Relaxed structures: amorphous SiO2/HfO2 with an oxide layer of 75% Y and 25% Ca

Each slab has the added oxide between SiO2 below and HfO2 above. Learned potentials melted, quenched and relaxed it. DFT then relaxed only its middle, for up to 12 steps.

A slab (Ca2Hf24O107Si24Y6), relaxed in r2SCAN:
163
Lattice="10.5 0 0 0 10.5 0 0 0 29" pbc="T T F"
O 8.869 8.301 5.233
O 10.175 5.834 5.354
O 0.759 0.532 5.491
O 0.396 3.266 5.536
O 6.502 7.397 5.48
O 6.655 10.052 5.483
O 6.299 2.237 5.62
O 8.28 4 5.635
O 0.887 8.255 5.795
Si 10.03 7.358 5.921
Si 7.415 8.677 5.878
Si 9.808 4.388 6.029
O 5.803 4.938 6.032
Si 6.811 3.659 6.226
Si 0.844 1.93 6.341
Si 6.358 0.833 6.464
Si 0.954 9.727 6.476
Si 6.037 6.415 6.676
O 2.39 1.992 6.904
O 2.43 9.941 7.144
O 4.859 0.7 7.18
O 4.779 7.23 7.317
O 7.738 0.859 7.363
O 10.222 1.77 7.541
O 9.678 7.114 7.484
O 7.6 8.695 7.52
O 10.159 9.803 7.498
Si 3.263 0.778 7.615
O 9.866 4.404 7.644
O 6.827 3.411 7.823
O 7.197 6.24 7.834
Si 9.21 0.554 8.01
Si 8.287 7.394 8.252
O 2.878 5.903 8.385
O 4.265 3.652 8.642
Si 3.914 7.117 8.661
Si 5.782 3.238 9.081
O 1.569 3.744 9.055
O 3.108 8.426 9.098
O 3.034 0.662 9.209
Si 0.02 4.33 9.15
Si 2.971 4.481 9.204
O 9.257 0.732 9.594
O 5.85 1.78 9.831
O 0.108 5.78 9.835
O 8.554 7.765 9.812
O 4.962 6.726 9.853
O 9.657 3.299 10.049
Si 3.134 9.763 10.059
O 7.077 9.955 10.182
O 6.074 4.306 10.31
Y 0.385 7.723 10.601
O 3.469 4.819 10.735
O 4.575 9.93 10.731
Si 5.882 0.393 10.785
Si 9.675 1.83 10.793
Si 4.979 5.464 10.882
Si 8.07 8.929 10.936
O 1.925 9.399 11.049
O 0.6 1.475 11.448
O 9.5 9.426 11.515
O 8.533 1.801 11.926
Ca 6.7 2.959 12.236
O 7.292 8.351 12.202
O 6.06 0.825 12.304
O 5.447 5.773 12.342
O 0.283 7.438 12.661
Y 0.861 10.405 12.79
Ca 7.894 10.475 13.403
Y 6.942 6.749 13.572
O 7.24 4.361 13.858
Si 0.045 6.821 14.107
O 9.154 5.907 14.208
O 1.274 5.851 14.443
O 10.157 0.625 14.502
O 2.403 10.309 14.488
Si 8.513 4.502 14.833
O 5.238 2.18 15.047
O 9.656 3.367 15.045
O 7.505 8.51 15.129
O 7.934 1.496 15.196
O 10.364 8.015 15.198
O 5.662 6.491 15.281
O 3.412 4.63 15.352
Si 9.552 1.736 15.481
Si 2.472 5.908 15.53
Hf 3.544 1.021 15.609
O 3.118 7.381 15.623
Y 5.491 4.337 15.775
O 5.242 10.03 15.845
O 2.212 2.36 16.097
Y 1.746 8.96 16.191
O 7.754 4.725 16.252
Hf 6.418 1.097 16.421
Hf 5.54 8.093 16.399
Hf 8.793 8.458 16.667
O 1.715 5.536 16.971
O 9.933 1.773 17.073
O 2.995 10.371 17.269
O 4.62 1.794 17.438
O 10.44 9.467 17.399
Hf 2.606 3.678 17.461
O 7.701 10.269 17.471
O 9.467 6.614 17.563
O 7.12 7.676 17.639
Y 8.929 3.757 17.816
O 4.386 4.683 17.766
O 7.147 2.375 17.864
O 4.498 7.767 18.058
O 0.625 3.787 18.325
O 1.593 7.65 18.559
Hf 0.64 5.904 18.763
Hf 3.836 0.757 18.928
O 2.521 2.323 19.026
Hf 4.228 6.167 19.097
Hf 7.738 0.984 19.161
Hf 0.464 1.824 19.194
Hf 7.946 6.733 19.227
Hf 0.43 9.047 19.28
O 5.804 0.278 19.601
O 9.157 2.529 19.565
O 9.269 5.238 19.632
O 2.424 5.294 19.649
O 6.083 5.696 19.644
O 9.598 0.145 19.654
O 1.992 10.424 19.677
O 9.288 8.053 19.758
O 0.594 1.339 21.299
O 4.098 1.334 21.298
O 7.602 1.338 21.302
O 0.598 6.589 21.311
O 4.1 6.584 21.308
O 7.605 6.587 21.306
O 0.601 4.062 21.507
O 4.097 4.058 21.496
O 7.602 4.061 21.502
O 0.602 9.309 21.499
O 4.103 9.307 21.493
O 7.606 9.309 21.496
Hf 2.35 5.176 21.794
Hf 5.85 5.175 21.788
Hf 9.352 5.178 21.795
Hf 2.352 10.424 21.778
Hf 5.854 10.425 21.782
Hf 9.353 10.428 21.785
Hf 0.599 2.587 22.889
Hf 4.098 2.587 22.884
Hf 7.6 2.589 22.889
Hf 0.602 7.843 22.894
Hf 4.103 7.841 22.888
Hf 7.604 7.841 22.889
O 2.348 1.293 23.249
O 5.849 1.294 23.255
O 9.35 1.296 23.259
O 2.352 3.735 23.321
O 5.846 3.735 23.311
O 9.349 3.738 23.321
O 2.352 6.548 23.265
O 5.855 6.545 23.259
O 9.351 6.548 23.269
O 2.355 8.99 23.312
O 5.853 8.987 23.31
O 9.353 8.992 23.316

A slab (Ca2Hf24O107Si24Y6), relaxed in r2SCAN:
163
Lattice="10.5 0 0 0 10.5 0 0 0 29" pbc="T T F"
O 4.819 0.511 5.247
O 2.461 5.691 5.41
O 5.513 8.206 5.399
O 1.726 8.403 5.514
O 7.354 10.024 5.515
O 10.147 10.12 5.487
O 2.208 0.648 5.575
O 3.628 3.132 5.601
O 5.112 5.533 5.587
O 7.657 6.452 5.552
O 10.402 6.494 5.781
Si 5.764 9.775 5.842
Si 3.611 1.467 5.923
Si 3.704 4.766 6.013
Si 6.106 6.777 5.99
Si 1.471 6.856 6.048
Si 1.202 9.896 5.993
Si 8.765 9.824 6.331
Si 8.962 6.721 6.522
O 8.879 8.307 6.927
O 5.441 9.821 7.449
O 8.666 0.412 7.521
O 3.866 1.414 7.524
O 3.632 4.993 7.634
O 6.324 6.992 7.596
O 1.096 9.805 7.598
O 8.414 3.063 7.669
O 1.766 6.825 7.657
O 8.94 5.704 7.802
Si 5.03 0.634 8.341
Si 7.987 1.631 8.318
O 6.371 1.542 8.391
Si 3.048 6.274 8.479
Si 8.961 4.293 8.599
O 4.09 7.516 8.677
O 0.04 3.918 8.959
Si 5.648 7.233 9.019
Si 0.882 10.34 9.101
O 0.369 1.397 9.296
O 2.571 2.417 9.782
Si 0.982 2.855 9.776
O 5.758 5.834 9.85
O 6.338 8.446 9.832
O 10.377 9.284 9.795
O 4.578 0.575 9.884
O 8.421 1.614 9.872
O 8.101 4.501 9.92
O 2.45 5.702 9.914
O 2.255 10.255 9.905
Si 3.116 1.011 10.501
Si 6.868 5.095 10.755
O 0.978 3.697 11.229
Si 7.01 8.9 11.23
Si 8.315 1.018 11.349
O 8.543 8.432 11.345
O 7.03 0.014 11.399
Si 2.039 5.043 11.373
Si 9.965 9.194 11.354
O 6.317 3.87 11.646
O 9.672 0.244 11.82
O 7.461 6.167 11.793
O 3.024 0.993 12.084
O 3.285 4.551 12.188
O 1.14 6.071 12.33
O 8.285 2.228 12.389
O 6.12 8.257 12.449
O 0.485 8.568 12.377
Si 7.173 3.27 12.916
Si 6.717 6.829 13.091
Si 1.43 7.515 13.229
Ca 4.205 9.813 13.239
O 2.902 8.044 13.297
Ca 1.166 1.965 13.504
O 5.993 2.522 13.704
O 5.63 5.878 13.759
Y 4.319 4.048 13.946
O 7.954 4.295 13.86
Y 9.913 5.361 14.113
O 7.855 7.169 14.189
O 5.92 10.372 14.512
O 2.971 2.558 14.579
O 0.673 7.126 14.621
O 0.322 3.706 15.048
O 0.98 0.773 15.435
Hf 6.316 1.594 15.526
Y 7.235 9.011 15.534
O 8.088 0.68 15.691
Y 6.982 5.518 15.707
O 5.598 3.791 15.988
O 9.212 5.534 16.212
O 5.823 7.345 16.195
O 4.59 1.022 16.334
Hf 2.636 1.712 16.337
O 9.234 9.034 16.298
Hf 9.916 0.414 16.741
Y 10.491 7.426 16.944
Hf 10.39 3.883 17.059
O 9.067 2.378 17.221
O 3.248 3.351 17.48
O 1.04 2.235 17.632
O 1.107 5.538 17.619
O 0.879 9.306 17.635
O 6.55 2.089 17.712
O 6.679 9.185 17.819
O 6.689 5.528 17.884
O 2.962 0.507 18.101
Hf 5.193 3.755 18.083
Hf 5.447 7.359 18.13
Y 5.131 0.333 18.395
O 4.204 5.691 18.57
O 4.03 8.678 18.616
O 9.118 0.299 18.721
O 9.039 7.389 18.798
O 9.239 4.126 18.957
Hf 8.07 2.206 19.051
Hf 2.144 9.355 19.106
Hf 2.308 5.67 19.198
Hf 2.439 2.182 19.286
O 4.453 2.303 19.323
Hf 8.045 9.191 19.304
Hf 8.051 5.649 19.365
O 1.541 7.434 19.727
O 6.732 3.859 19.762
O 1.569 3.951 19.834
O 6.659 7.434 19.813
O 6.833 0.432 19.851
O 1.359 0.521 19.915
O 2.685 2.19 21.441
O 2.68 5.689 21.44
O 2.686 9.203 21.442
O 7.938 2.191 21.458
O 7.933 5.694 21.458
O 7.941 9.2 21.459
O 0.155 2.19 21.645
O 0.152 5.689 21.641
O 5.407 5.694 21.644
O 0.158 9.192 21.646
O 5.413 9.195 21.65
O 5.412 2.193 21.651
Hf 1.273 0.442 21.927
Hf 6.527 0.444 21.944
Hf 1.269 3.94 21.924
Hf 6.523 3.943 21.94
Hf 1.267 7.441 21.923
Hf 6.522 7.444 21.941
Hf 3.932 2.192 23.031
Hf 9.189 2.188 23.041
Hf 3.931 5.692 23.029
Hf 9.187 5.689 23.04
Hf 3.935 9.195 23.029
Hf 9.192 9.191 23.041
O 2.641 0.447 23.402
O 7.896 0.443 23.42
O 2.638 3.944 23.398
O 7.891 3.942 23.414
O 2.638 7.444 23.392
O 7.892 7.443 23.415
O 5.081 0.442 23.463
O 10.339 0.44 23.462
O 5.078 3.945 23.459
O 10.334 3.939 23.459
O 5.077 7.443 23.46
O 10.335 7.437 23.456

A slab (Ca2Hf24O107Si24Y6), relaxed in r2SCAN:
163
Lattice="10.5 0 0 0 10.5 0 0 0 29" pbc="T T F"
O 3.032 5.545 5.196
O 1.016 7.548 5.23
O 3.666 2.724 5.273
O 10.329 9.98 5.421
O 8.821 7.913 5.497
O 6.169 8.656 5.621
O 4.324 0.111 5.657
O 1.853 0.997 5.804
O 9.912 2.078 5.917
O 6.963 6.157 5.861
Si 2.386 6.914 5.878
O 3.54 8.05 5.859
Si 10.304 8.427 5.899
Si 3.625 4.202 5.962
Si 3.38 1.358 6.124
Si 0.332 0.782 6.24
Si 7.364 7.682 6.165
Si 4.714 9.126 6.202
O 7.902 3.769 6.349
O 5.187 4.408 6.33
O 10.488 4.592 6.641
Si 6.7 4.818 6.707
Si 9.413 3.357 6.785
O 2.556 3.998 7.186
O 1.871 6.428 7.362
O 10.494 8.426 7.529
Si 1.29 4.928 7.597
O 3.558 1.579 7.731
O 0.295 0.471 7.843
O 7.48 7.823 7.764
O 4.841 9.188 7.803
O 9.469 2.91 8.345
O 6.757 5.049 8.318
Si 10.331 9.633 8.619
O 4.723 3.605 8.945
O 8.76 9.873 8.958
Si 4.158 2.085 9.134
O 0.837 4.575 9.115
Si 7.873 8.534 9.132
Si 5.127 9.713 9.308
O 5.258 0.856 9.497
Si 6.028 4.325 9.592
Si 10.018 3.749 9.652
O 8.905 7.506 9.807
O 0.79 9.335 9.846
O 6.507 9.043 9.871
O 3.015 6.796 10.117
O 8.956 4.886 10.185
O 3.95 9.296 10.334
O 3.197 2.179 10.426
O 5.494 5.618 10.469
O 6.671 3.3 10.657
O 10.303 2.739 10.854
Si 9.002 6.343 10.912
Si 4.02 5.896 11.062
Si 3.157 8.117 11.092
Si 0.723 9.635 11.449
O 3.414 4.55 11.602
O 1.139 0.651 11.705
Si 3.205 2.959 11.883
O 10.31 6.4 11.855
O 7.755 6.692 11.882
O 1.953 8.675 11.97
O 9.792 9.353 12.029
Y 6.345 1.495 12.121
O 4.139 7.207 12.126
Si 0.456 2.037 12.199
O 1.779 2.894 12.602
Ca 7.028 4.705 12.566
O 4.428 2.398 12.781
Y 8.355 8.384 13.15
O 6.931 10.155 13.299
O 9.92 1.875 13.38
Si 10.292 5.932 13.455
O 6.999 2.674 13.636
O 9.116 4.784 13.658
O 1.312 5.688 13.846
O 5.397 5.288 13.98
Y 4.583 7.242 14.393
O 9.671 7.161 14.378
O 4.638 9.466 14.447
Si 6.203 9.589 14.68
O 6.723 7.955 14.758
Y 8.887 2.932 14.954
Y 5.134 3.438 14.969
Ca 8.274 6.027 15.84
Y 1.756 5.655 15.908
O 7.048 3.935 15.975
O 3.266 4.057 15.978
O 6.845 10.214 16.008
O 10.299 4.296 16.094
O 3.437 7.399 16.198
O 5.069 2.318 17.508
O 8.63 7.729 17.532
O 8.662 2.464 17.598
O 1.232 7.469 17.577
O 1.564 2.404 17.739
Hf 3.139 8.745 17.695
O 1.527 10.031 17.699
O 5.113 4.89 17.802
Hf 7.025 9.163 17.773
O 4.951 9.715 17.8
O 8.779 10.238 17.79
O 8.485 5.025 17.891
Hf 3.346 3.551 17.978
Hf 6.831 3.617 17.983
Hf 10.366 3.644 18.042
O 1.64 4.889 17.953
Hf 10.307 8.868 18.163
O 6.557 7.401 18.873
O 3.368 7.364 19.123
Hf 5.018 0.888 19.154
Hf 1.607 0.989 19.236
Hf 8.62 1.122 19.26
Hf 5.026 6.13 19.325
Hf 1.486 6.3 19.324
Hf 8.443 6.377 19.278
O 6.796 2.107 19.391
O 3.394 2.088 19.453
O 10.334 2.157 19.546
O 10.219 7.466 19.614
O 6.877 10.11 19.589
O 10.304 4.942 19.706
O 3.259 10.104 19.683
O 3.336 4.86 19.751
O 6.803 4.935 19.765
O 10.38 10.133 19.756
O 1.56 0.79 21.384
O 5.067 0.791 21.378
O 8.57 0.786 21.387
O 1.556 6.037 21.384
O 5.066 6.037 21.38
O 8.562 6.036 21.384
O 1.561 3.512 21.572
O 5.064 3.515 21.573
O 8.561 3.508 21.573
O 1.565 8.765 21.575
O 5.069 8.767 21.563
O 8.571 8.761 21.575
Hf 3.311 4.633 21.865
Hf 6.815 4.633 21.867
Hf 10.31 4.631 21.865
Hf 3.318 9.884 21.861
Hf 6.821 9.884 21.862
Hf 10.318 9.885 21.873
Hf 1.563 2.048 22.964
Hf 5.065 2.049 22.962
Hf 8.563 2.048 22.968
Hf 1.562 7.298 22.964
Hf 5.064 7.301 22.957
Hf 8.564 7.296 22.965
O 3.319 0.76 23.329
O 6.815 0.761 23.331
O 10.318 0.759 23.344
O 3.312 6.012 23.33
O 6.815 6.011 23.336
O 10.312 6.008 23.336
O 3.312 3.201 23.392
O 6.812 3.202 23.397
O 10.311 3.2 23.393
O 10.315 8.449 23.4
O 3.318 8.451 23.387
O 6.813 8.452 23.387

A slab (Ca2Hf24O107Si24Y6), relaxed in r2SCAN:
163
Lattice="10.5 0 0 0 10.5 0 0 0 29" pbc="T T F"
O 9.397 2.346 5.172
O 0.727 4.237 5.205
O 8.346 4.826 5.179
O 1.41 1.772 5.641
Si 9.644 3.925 5.573
O 10.32 10.194 5.662
O 3.377 3.662 5.849
O 6.551 6.678 5.785
Si 10.37 1.303 5.958
Si 1.814 3.294 6.052
O 2.364 9.515 6.166
Si 7.235 5.285 6.295
O 6.019 4.172 6.44
O 4.699 8.564 6.391
Si 0.819 9.331 6.617
O 4.219 6.012 6.71
Si 4.443 4.417 6.833
Si 5.361 7.169 6.777
O 0.429 7.787 6.946
O 9.6 4.135 7.16
Si 3.451 9.07 7.295
O 9.992 1.498 7.539
O 1.483 3.366 7.65
O 7.773 5.666 7.805
O 2.749 7.837 8.132
O 0.869 9.965 8.117
Si 0.24 4.218 8.279
Si 1.226 7.245 8.294
O 5.928 7.349 8.305
O 4.053 10.207 8.298
O 4.112 3.984 8.357
O 0.948 5.666 8.39
Si 10.428 0.563 8.792
Si 7.21 6.641 8.991
O 8.328 7.67 9.508
O 9.288 10.174 9.63
O 10.114 3.928 9.703
O 0.832 7.799 9.728
Si 3.938 0.381 9.775
O 3.399 2.033 9.778
Si 4.374 3.386 9.785
O 0.682 1.421 9.897
O 5.852 2.85 10.22
O 6.563 5.774 10.229
O 5.319 0.414 10.621
Si 8.706 8.908 10.578
O 2.721 0.075 10.79
O 4.073 4.583 10.822
Si 1.855 1.635 10.977
O 1.684 3.336 11.175
Si 0.238 4.172 11.197
Si 5.297 5.664 11.234
O 4.402 7 11.291
Si 0.667 7.382 11.268
O 0.521 5.765 11.444
Si 5.752 1.773 11.465
O 7.498 9.218 11.54
O 9.852 8.252 11.621
O 1.963 7.853 12.125
O 9.616 3.6 12.178
O 7.036 1.618 12.424
O 4.479 2.202 12.409
O 1.577 1.257 12.544
Si 3.519 7.58 12.553
O 5.722 5.12 12.668
O 4.338 8.917 12.868
Y 3.545 0.323 13.331
Y 3.517 4.216 13.295
Ca 6.575 8.597 13.435
Ca 7.825 4.645 13.455
Y 10.266 2.021 13.624
O 3.469 6.528 13.797
O 1.409 3.938 13.873
Si 7.01 1.469 14.103
O 5.843 0.365 14.476
O 8.454 0.881 14.585
O 6.838 2.95 14.69
O 2.459 9.702 14.809
O 9.526 3.71 14.906
O 7.248 6.347 14.879
Si 0.453 4.509 15.088
O 0.255 6.108 15.071
O 0.471 0.879 15.328
O 3.007 1.669 15.405
O 4.233 4.42 15.365
O 5.466 8.26 15.45
Y 1.801 7.685 15.688
Si 1.967 0.437 15.761
Hf 5.287 6.283 15.777
O 10.284 8.673 15.788
Y 8.919 6.972 16.335
O 1.237 3.957 16.398
Hf 5.926 9.975 16.462
Hf 9.518 10.321 16.535
O 7.791 9.278 16.61
Y 7.975 3.194 16.685
Hf 3.056 3.44 16.684
O 3.613 6.799 16.9
O 1.844 10.339 17.227
O 6.4 1.323 17.347
O 9.208 4.936 17.271
O 9.42 1.741 17.427
O 6.192 5.537 17.37
O 1.164 7.288 17.68
O 4.513 9.649 17.734
O 3.016 2.01 18.129
O 2.822 4.594 18.409
O 9.275 7.19 18.533
O 10.017 9.971 18.54
O 7.493 3.401 18.836
Hf 2.887 6.656 18.786
Hf 3.076 10.378 18.864
Hf 9.748 5.184 19.125
Hf 9.92 1.494 19.329
Hf 6.272 1.82 19.341
Hf 6.188 5.019 19.314
Hf 0.219 8.207 19.298
O 0.438 3.406 19.372
O 2.283 8.639 19.41
O 4.962 3.418 19.523
Hf 2.48 3.049 19.697
O 4.596 6.18 19.85
O 4.598 0.749 19.946
O 1.361 1.004 19.911
O 8.075 0.954 19.944
O 0.997 6.166 19.902
O 8.026 5.615 20.015
O 2.871 2.178 21.567
O 6.371 2.18 21.568
O 9.865 2.182 21.569
O 2.87 7.429 21.579
O 6.371 7.432 21.58
O 9.863 7.433 21.581
O 2.873 4.904 21.771
O 6.374 4.905 21.772
O 9.873 4.906 21.775
O 2.872 10.151 21.764
O 6.373 10.152 21.767
O 9.872 10.153 21.767
Hf 1.122 0.767 22.05
Hf 4.624 0.766 22.05
Hf 8.122 0.769 22.053
Hf 1.122 6.019 22.064
Hf 4.624 6.018 22.064
Hf 8.122 6.022 22.067
Hf 2.873 3.429 23.153
Hf 6.374 3.429 23.155
Hf 9.873 3.43 23.156
Hf 2.872 8.685 23.159
Hf 6.372 8.684 23.162
Hf 9.871 8.686 23.163
O 1.121 2.136 23.521
O 4.622 2.135 23.522
O 8.121 2.137 23.528
O 1.119 7.39 23.534
O 4.621 7.389 23.536
O 8.12 7.39 23.542
O 1.126 4.577 23.587
O 4.623 4.576 23.586
O 8.124 4.578 23.588
O 1.123 9.832 23.581
O 4.621 9.831 23.582
O 8.123 9.833 23.584

A slab (Ca2Hf24O107Si24Y6), relaxed in r2SCAN:
163
Lattice="10.5 0 0 0 10.5 0 0 0 29" pbc="T T F"
O 6.332 1.3 5.14
O 9.19 0.723 5.16
O 3.861 0.31 5.303
O 1.359 10.039 5.386
O 3.289 8.157 5.567
O 3.444 5.372 5.719
Si 7.74 1.018 5.914
Si 2.856 9.693 5.949
Si 10.483 0.13 6.032
Si 4.929 1.329 5.994
O 4.402 2.863 6.074
Si 3.821 6.833 6.346
O 5.456 6.79 6.363
O 7.414 4.981 6.633
O 1.947 3.514 6.719
Si 3.469 4.04 6.669
O 8.003 7.577 6.729
O 7.447 10.14 6.696
O 0.426 1.409 6.902
O 7.867 2.301 6.901
O 9.841 3.925 6.867
O 9.927 9.384 6.905
Si 6.879 6.454 7.058
Si 0.567 2.962 7.293
Si 8.284 3.799 7.328
Si 8.409 9.022 7.334
O 5.157 0.792 7.527
O 3.045 9.826 7.579
O 3.082 6.84 7.824
O 3.98 4.497 8.174
O 5.314 8.679 8.347
Si 4.472 10.071 8.353
O 6.716 6.516 8.677
O 0.556 2.949 8.911
O 8.104 3.951 8.92
O 8.279 9.181 8.926
Si 3.521 5.833 9.003
Si 5.816 7.63 9.495
O 7.393 1.004 9.747
O 4.054 0.208 9.765
O 2.245 5.362 9.853
O 4.56 6.665 9.981
Si 7.971 2.555 10.063
Si 7.624 9.912 10.217
O 1.364 0.971 10.346
Si 0.523 2.324 10.361
O 6.455 8.742 10.539
O 9.44 2.242 10.695
Si 2.782 0.229 10.805
O 2.407 9.187 11.006
Si 1.549 5.005 11.246
O 7.058 3.065 11.289
O 1.104 3.458 11.421
O 0.429 6.104 11.564
O 8.505 9.954 11.57
O 3.261 1.129 12.031
O 7.02 6.398 12.162
O 4.764 3.681 12.277
O 2.654 5.35 12.406
Y 1.93 7.88 12.476
Si 6.201 3 12.663
Y 9.13 6.586 12.66
O 10.299 8.52 12.802
Si 9.081 9.601 13.066
Si 3.806 4.557 13.271
Si 6.341 5.826 13.458
O 6.058 1.688 13.562
O 6.911 4.245 13.594
O 4.764 5.811 13.728
O 7.969 8.526 13.729
O 3.124 9.416 13.8
Y 3.659 1.176 14.005
O 9.237 0.333 14.06
O 3.163 3.571 14.339
O 9.67 5.338 14.364
Ca 0.781 3.398 14.585
O 2.345 7.108 14.675
O 7.082 6.42 14.85
O 1.707 1.383 14.986
Si 2.585 8.675 15.127
Si 7.739 7.952 15.261
O 1.007 9.032 15.41
Hf 7.992 4.384 15.537
O 9.217 2.824 15.554
Y 7.781 1.141 15.664
Y 0.542 6.538 15.854
O 9.161 7.703 15.937
O 6.532 3.096 15.965
O 6.691 8.839 16.089
Hf 0.607 0.303 16.238
O 3.368 9.132 16.437
O 1.037 4.519 16.617
O 9.255 10.4 16.819
O 7.923 4.731 17.478
O 1.025 1.818 17.713
Y 2.716 3.478 17.729
O 4.522 2.026 17.798
O 4.609 4.622 17.79
O 7.824 1.958 17.872
Ca 9.803 3.329 17.915
O 0.738 7.295 17.897
Hf 6.171 3.324 18.02
O 4.415 7.277 17.999
O 1.091 9.77 17.967
O 7.953 7.303 18.057
Hf 6.176 8.392 18.106
Hf 9.515 8.732 18.241
Hf 2.938 8.78 18.424
O 4.802 9.779 18.636
O 7.537 9.7 18.77
O 2.533 4.99 19.308
O 9.802 4.971 19.436
Hf 4.476 5.875 19.414
Hf 0.979 0.81 19.5
Hf 8.126 0.924 19.549
Hf 4.326 1.024 19.524
Hf 8.002 5.931 19.483
Hf 0.909 6.148 19.549
O 6.329 4.747 19.603
O 9.794 10.162 19.666
O 2.699 10.235 19.808
O 6.197 1.964 19.906
O 9.768 2.155 19.943
O 2.687 2.252 19.886
O 6.165 7.325 19.93
O 2.667 7.455 19.966
O 9.678 7.495 19.985
O 0.957 1.019 21.616
O 4.454 1.02 21.618
O 7.956 1.019 21.617
O 0.958 6.27 21.62
O 4.455 6.269 21.621
O 7.953 6.271 21.621
O 0.955 3.541 21.809
O 4.455 3.541 21.813
O 7.956 3.541 21.811
O 0.955 8.791 21.811
O 4.458 8.793 21.81
O 7.954 8.791 21.814
Hf 2.704 2.423 22.102
Hf 6.205 2.424 22.102
Hf 9.705 2.423 22.101
Hf 2.706 7.674 22.104
Hf 6.204 7.672 22.107
Hf 9.705 7.673 22.105
Hf 0.956 5.007 23.199
Hf 4.455 5.007 23.202
Hf 7.955 5.007 23.2
Hf 0.956 10.258 23.198
Hf 4.457 10.258 23.199
Hf 7.956 10.257 23.2
O 2.704 1.047 23.574
O 6.206 1.041 23.569
O 9.705 1.043 23.57
O 2.703 3.856 23.628
O 6.206 3.852 23.631
O 9.706 3.854 23.629
O 2.705 6.298 23.577
O 6.202 6.293 23.576
O 9.706 6.294 23.574
O 2.707 9.107 23.627
O 6.205 9.101 23.636
O 9.706 9.104 23.632

A slab (Ca2Hf24O107Si24Y6), relaxed in r2SCAN:
163
Lattice="10.5 0 0 0 10.5 0 0 0 29" pbc="T T F"
O 3.067 4.83 5.165
O 4.667 7.1 5.233
O 5.625 4.54 5.285
O 2.52 8.545 5.36
O 5.421 1.825 5.545
O 1.335 2.779 5.574
O 0.708 10.421 5.617
Si 4.436 5.567 5.679
O 0.04 7.7 5.695
O 4.965 9.688 5.678
O 9.241 5.176 5.805
O 7.597 3.036 6.044
Si 4.02 8.399 5.969
O 3.071 0.876 6.066
Si 5.995 3.208 6.15
Si 1.106 8.886 6.077
Si 1.522 1.25 6.18
Si 2.011 4.146 6.207
Si 4.64 0.647 6.311
Si 10.241 6.297 6.473
O 1.077 5.396 6.661
Si 8.636 4.002 6.775
O 4.352 5.691 7.3
O 9.753 3.099 7.516
O 2.792 3.655 7.56
O 3.855 8.33 7.599
O 1.115 1.322 7.725
O 5.402 3.393 7.674
O 1.316 8.785 7.704
O 5.012 0.699 7.895
O 7.817 4.798 7.931
O 9.558 6.74 7.892
Si 4.153 4.334 8.159
Si 10.461 2.067 8.533
Si 2.661 8.774 8.621
Si 8.626 5.834 8.861
O 2.88 10.257 9.099
Si 4.187 0.651 9.302
O 9.48 1.08 9.282
O 3.517 2.095 9.67
O 0.851 3.055 9.691
O 4.272 4.706 9.698
O 7.743 6.899 9.657
O 9.389 4.859 9.912
O 2.585 7.777 9.861
O 7.371 10.412 10.312
O 1.345 5.598 10.387
O 4.907 0.058 10.604
Si 2.211 2.265 10.609
Si 8.726 0.671 10.707
Si 0.273 4.444 10.651
Si 2.208 6.802 11.083
O 1.48 1.035 11.218
Si 4.718 5.092 11.203
Si 7.171 7.017 11.18
O 6.163 8.271 11.226
O 6.235 5.661 11.279
Si 6.202 9.894 11.308
O 8.541 2.047 11.529
O 2.472 3.429 11.692
O 3.598 6.163 11.701
O 9.595 10.216 11.671
O 10.371 3.947 12.091
O 4.918 3.799 12.161
Ca 8.031 4.154 12.252
O 8.304 6.843 12.29
O 1.413 7.46 12.297
Y 10.472 1.659 12.701
O 6.297 10.293 12.858
Si 3.563 3.23 12.951
Y 10.024 8.572 13.172
O 3.636 1.729 13.359
O 3.286 4.311 14.099
O 0.502 10.435 14.188
O 8.052 8.806 14.265
Ca 3.21 10.34 14.303
Y 1.924 6.338 14.363
Si 6.995 10.048 14.367
O 7.944 4.216 14.495
O 10.328 6.866 14.501
O 7.774 0.943 14.697
O 0.217 2.448 14.683
O 3.15 8.15 14.741
Y 8.098 6.554 14.954
O 5.822 6.4 15.321
Si 0.536 1.045 15.449
O 5.766 9.665 15.413
Hf 8.136 2.692 15.748
Y 4.905 4.393 15.75
O 2.011 0.753 16.11
O 3.149 5.932 16.103
Hf 4.526 7.705 16.093
O 6.259 2.569 16.253
O 9.792 1.084 16.517
O 8.503 6.661 17.01
O 8.534 3.823 17.49
O 4.244 9.299 17.559
Y 5.992 0.328 17.711
O 4.204 4.099 17.757
O 0.954 4.27 17.847
O 1.007 6.752 17.836
O 4.425 6.812 17.913
O 0.836 9.431 17.911
Hf 2.604 0.09 18.05
Hf 9.79 5.661 18.048
O 8.025 9.836 18
Hf 2.722 5.581 18.159
Hf 9.821 0.271 18.397
O 4.067 1.368 18.46
O 1.242 1.352 18.791
O 6.466 1.98 19.038
O 9.412 1.934 19.435
Hf 0.773 3.126 19.448
Hf 4.655 3.078 19.389
Hf 7.879 3.29 19.387
Hf 0.954 8.088 19.438
Hf 7.869 8.32 19.437
O 9.568 7.101 19.471
O 6.336 7.168 19.544
Hf 4.556 8.12 19.453
O 2.704 6.957 19.716
O 2.684 4.083 19.845
O 2.686 9.548 19.835
O 6.048 9.656 19.805
O 6.191 4.339 19.925
O 9.663 4.478 19.86
O 9.748 9.547 19.989
O 7.927 8.432 21.549
O 0.929 3.183 21.552
O 4.426 3.181 21.553
O 7.926 3.182 21.551
O 0.927 8.433 21.55
O 4.426 8.431 21.551
O 0.929 0.46 21.745
O 4.428 0.459 21.745
O 7.927 0.458 21.744
O 0.928 5.709 21.745
O 4.428 5.707 21.748
O 7.928 5.708 21.744
Hf 2.677 4.595 22.037
Hf 6.177 4.595 22.036
Hf 9.678 4.595 22.036
Hf 2.677 9.846 22.035
Hf 6.177 9.845 22.034
Hf 9.678 9.846 22.033
Hf 0.928 1.931 23.134
Hf 4.428 1.93 23.136
Hf 7.928 1.93 23.135
Hf 0.928 7.182 23.135
Hf 4.429 7.181 23.136
Hf 7.928 7.181 23.132
O 2.675 3.226 23.511
O 6.177 3.227 23.511
O 9.677 3.224 23.508
O 2.675 8.476 23.509
O 6.178 8.476 23.508
O 9.676 8.475 23.506
O 2.679 0.783 23.559
O 6.178 0.785 23.559
O 9.677 0.783 23.558
O 2.678 6.034 23.561
O 6.179 6.036 23.558
O 9.678 6.034 23.56
